Relaxed surfaces of BiVO4 (I41/a)

Miller indices refer to the conventional cell with roughly a = 5.1 Å, c = 11.6 Å. A slab's termination, or an adsorbate's site, needn't be the most stable one. Unless it was free, the lattice is the bulk crystal's, which may come from another functional.

A (001) slab (4 Bi, 16 O and 4 V atoms), relaxed in r2SCAN:
24
Lattice="5.122 0 0 0 5.122 0 0 0 25.1043" pbc="T T F"
O 0.74 0.14 7.33
O 4.382 2.421 7.33
V 0 1.28 8.271
Bi 2.561 3.841 8.308
O 3.79 0.449 9.168
O 1.332 2.112 9.168
O 3.79 3.063 10.092
O 1.332 4.62 10.092
Bi 2.561 1.28 10.98
V 0 3.841 10.976
O 0.661 2.625 11.926
O 4.461 5.058 11.926
O 3.222 2.625 13.179
O 1.9 5.058 13.179
Bi 0 1.28 14.124
V 2.561 3.841 14.128
O 1.229 3.063 15.013
O 3.893 4.62 15.013
O 1.229 0.449 15.936
O 3.893 2.112 15.936
V 2.561 1.28 16.833
Bi 0 3.841 16.796
O 3.301 0.14 17.774
O 1.821 2.421 17.774

A (101) slab (6 Bi, 24 O and 6 V atoms), relaxed in r2SCAN:
36
Lattice="5.122 0 0 -2.561 6.349 0 0 0 27.4487" pbc="T T F"
O -0.543 1.985 7.187
Bi 1.235 0.15 7.454
O 3.218 4.351 7.588
O 0.528 5.46 8.133
V 3.679 2.856 8.26
O 2.203 1.876 8.591
O 0.185 0.252 9.316
V 1.29 5.6 9.637
O -0.6 3.034 9.774
O 1.901 4.17 10.363
Bi 1.188 1.979 10.641
O 0.123 6.235 10.665
O -0.095 0.265 12.073
Bi -1.297 4.576 12.061
O 3.199 2.284 12.388
O 0.573 3.328 12.824
V 3.807 0.867 13.101
O -0.13 6.128 13.424
O 2.691 4.654 14.024
V 1.314 3.567 14.348
O 4.548 1.106 14.625
O 1.922 2.15 15.061
O 0.095 4.169 15.376
Bi -1.264 6.207 15.388
Bi 3.934 2.455 16.808
O 2.438 4.547 16.784
O 3.221 0.264 17.085
O 0.6 1.399 17.675
V 1.271 5.183 17.812
O -0.185 4.181 18.133
O 2.919 2.558 18.858
V 1.443 1.578 19.189
O 2.033 5.323 19.316
O 1.904 0.083 19.861
Bi -1.235 4.284 19.995
O 0.543 2.449 20.261

A (114) slab (10 Bi, 40 O and 10 V atoms), relaxed in r2SCAN:
60
Lattice="7.2436 0 0 3.6218 9.2855 0 0 0 27.943" pbc="T T F"
O 6.897 8.088 7.439
V 6.395 7.977 8.946
O 3.198 1.711 9.088
Bi 9.919 8.168 9.05
O 5.858 6.372 9.192
O 4.902 9.017 9.23
O 6.032 1.076 9.399
O 2.694 5.819 9.618
Bi 1.159 1.833 9.937
O 4.979 3.632 9.927
O 7.892 8.223 9.92
V 4.621 1.983 9.996
Bi 6.1 5.193 11.053
V 2.608 5.284 11.186
O 10.342 8.215 11.198
O 2.181 3.591 11.313
O 4.203 1.461 11.563
O 5.928 7.61 11.728
O 1.387 0.873 11.899
O 6.7 2.833 11.888
O 8.591 6.167 11.892
O 4.174 5.513 12.009
V 4.548 8.487 12.178
Bi 8.143 8.451 12.295
Bi 2.661 2.553 13.397
O 5.94 0.739 13.542
V 6.324 2.42 13.455
O 6.68 5.417 13.618
O 4.185 8.039 13.75
O 4.872 3.366 13.879
O 2.372 4.713 14.064
O 3.059 0.04 14.193
O 7.807 2.662 14.325
O 8.548 7.34 14.401
Bi 4.582 5.526 14.546
V 8.163 5.659 14.488
Bi 9.966 8.913 15.648
V 6.317 8.878 15.765
O 3.069 2.566 15.934
O 5.857 7.206 16.044
O 5.896 1.912 16.051
O 7.787 5.247 16.055
O 1.316 0.469 16.215
O 3.04 6.618 16.38
O 5.063 4.488 16.63
O 7.767 9.15 16.745
V 4.636 2.795 16.757
Bi 1.143 2.886 16.89
V 2.623 6.097 17.947
O 2.264 4.447 18.016
Bi 6.085 6.246 18.006
O 10.217 9.141 18.023
O 4.549 2.26 18.325
O 8.455 7.003 18.544
O 5.963 8.348 18.713
O 1.385 1.707 18.751
O 4.045 6.368 18.855
Bi 8.19 9.197 18.893
V 0.849 0.102 18.997
O 3.968 9.276 20.504

A (112) slab (8 Bi, 32 O and 8 V atoms), relaxed in r2SCAN:
48
Lattice="6.8461 0 0 0 7.2436 0 0 0 27.1335" pbc="T T F"
O 1.415 0.718 7.449
O 4.583 0.469 8.193
O 6.595 5.831 8.371
O 4.034 4.888 8.687
V 5.097 6.252 8.945
V 1.683 0.944 8.993
Bi 4.981 2.476 8.969
O 2.781 2.336 9.137
Bi 1.732 4.67 9.086
O 0.168 1.454 9.734
O 2.166 6.651 9.811
O 6.684 4.161 10.445
O 5.122 6.662 10.655
O 4.71 2.284 11.177
O 2.636 4.206 11.152
O 2.191 1.36 11.777
V 3.187 2.731 11.935
Bi 6.701 0.925 12.011
Bi 3.298 6.32 12.019
V 6.642 4.547 12.089
O 0.792 5.933 12.267
O 5.064 4.929 12.721
O 0.304 3.075 12.882
O 4.689 0.564 13.543
O 3.255 3.058 13.59
O 0.794 0.547 14.251
O 2.88 5.936 14.412
O 0.306 4.932 14.867
V 1.302 6.318 15.044
Bi 1.243 2.697 15.122
Bi 4.646 4.545 15.115
V 4.757 0.891 15.199
O 5.753 2.262 15.356
O 3.234 1.338 15.956
O 5.308 6.659 15.982
O 2.822 4.203 16.479
O 1.26 6.704 16.688
O 5.778 4.215 17.322
O 0.929 2.168 17.399
O 5.163 1.286 17.997
Bi 6.212 6.196 18.048
V 6.261 2.677 18.14
Bi 2.963 1.146 18.165
V 2.847 4.614 18.188
O 3.91 5.977 18.447
O 1.349 5.034 18.762
O 3.361 3.152 18.94
O 6.529 2.904 19.684
